Relaxed surfaces of YRh2As (Pnma)

Miller indices refer to the conventional cell with roughly a = 7.3 Å, b = 6.8 Å, c = 5.5 Å. A slab's termination, or an adsorbate's site, needn't be the most stable one. Unless it was free, the lattice is the bulk crystal's, which may come from another functional.

A (101) slab (8 As, 16 Rh and 8 Y atoms), relaxed in RPBE:
32
Lattice="7.0511 0 0 0 9.2004 0 0 0 23.1702" pbc="T T F"
Y 5.288 7.733 7.767
Y 1.763 3.029 8.151
Rh 3.915 0.915 8.332
Rh 6.662 0.915 8.332
As 1.763 5.937 8.311
As 5.288 2.854 8.992
Rh 3.849 4.893 9.202
Rh 6.727 4.893 9.202
As 1.763 0.418 9.372
Rh 0.328 7.598 9.594
Rh 3.198 7.598 9.594
As 5.288 6.581 10.472
Rh 0.353 2.389 10.635
Rh 3.172 2.389 10.635
Y 5.288 0.4 10.91
Y 1.763 5.17 11.231
Y 5.288 4.031 11.939
Y 1.763 8.8 12.26
Rh 3.879 6.811 12.535
Rh 6.698 6.811 12.535
As 1.763 2.619 12.698
Rh 3.853 1.602 13.577
Rh 6.723 1.602 13.577
As 5.288 8.783 13.798
Rh 0.324 4.308 13.968
Rh 3.202 4.308 13.968
As 1.763 6.347 14.178
Rh 0.389 8.285 14.839
Rh 3.136 8.285 14.839
As 5.288 3.263 14.86
Y 5.288 6.172 15.02
Y 1.763 1.467 15.403

A (101) slab with C added as an adsorbate (8 As, 1 C, 16 Rh and 8 Y atoms), relaxed in RPBE with the first 17 atoms held:
33
Lattice="7.0511 0 0 0 9.2004 0 0 0 23.1702" pbc="T T F"
Y 5.288 7.733 6.517
Y 1.763 3.029 6.901
Rh 3.915 0.915 7.082
Rh 6.662 0.915 7.082
As 1.763 5.937 7.061
As 5.288 2.854 7.742
Rh 3.849 4.893 7.952
Rh 6.727 4.893 7.952
As 1.763 0.418 8.122
Rh 0.328 7.598 8.344
Rh 3.198 7.598 8.344
As 5.288 6.581 9.222
Rh 0.353 2.389 9.385
Rh 3.172 2.389 9.385
Y 5.288 0.4 9.66
Y 1.763 5.17 9.981
Y 5.288 4.031 10.689
Y 1.762 8.859 11.004
Rh 3.883 6.868 11.345
Rh 6.692 6.869 11.346
As 1.764 2.637 11.409
Rh 3.863 1.621 12.274
Rh 6.717 1.622 12.277
As 5.29 8.815 12.642
Rh 0.326 4.32 12.778
Rh 3.199 4.319 12.779
As 1.763 6.374 12.77
As 5.288 3.236 13.634
Rh 0.44 8.335 13.701
Rh 3.09 8.336 13.7
Y 5.289 6.157 13.819
Y 1.766 2.053 14.203
C 1.766 8.998 14.87

A (101) slab with C added as an adsorbate (8 As, 1 C, 16 Rh and 8 Y atoms), relaxed in RPBE with the first 17 atoms held:
33
Lattice="7.0511 0 0 0 9.2004 0 0 0 23.1702" pbc="T T F"
Y 5.288 7.733 6.517
Y 1.763 3.029 6.901
Rh 3.915 0.915 7.082
Rh 6.662 0.915 7.082
As 1.763 5.937 7.061
As 5.288 2.854 7.742
Rh 3.849 4.893 7.952
Rh 6.727 4.893 7.952
As 1.763 0.418 8.122
Rh 0.328 7.598 8.344
Rh 3.198 7.598 8.344
As 5.288 6.581 9.222
Rh 0.353 2.389 9.385
Rh 3.172 2.389 9.385
Y 5.288 0.4 9.66
Y 1.763 5.17 9.981
Y 5.288 4.031 10.689
Y 1.703 8.854 10.967
Rh 6.733 6.728 11.244
Rh 3.907 6.94 11.326
As 1.543 2.624 11.486
Rh 3.893 1.672 12.145
Rh 3.088 4.313 12.524
As 5.102 8.815 12.608
As 1.799 6.363 12.795
Rh 6.924 1.524 13.025
Rh 0.229 4.366 12.956
Rh 2.813 8.588 13.538
Rh 0.15 8.003 13.593
As 5.2 3.289 13.739
Y 4.89 6.171 13.844
C 1.164 0.366 13.988
Y 2.373 2.416 14.352
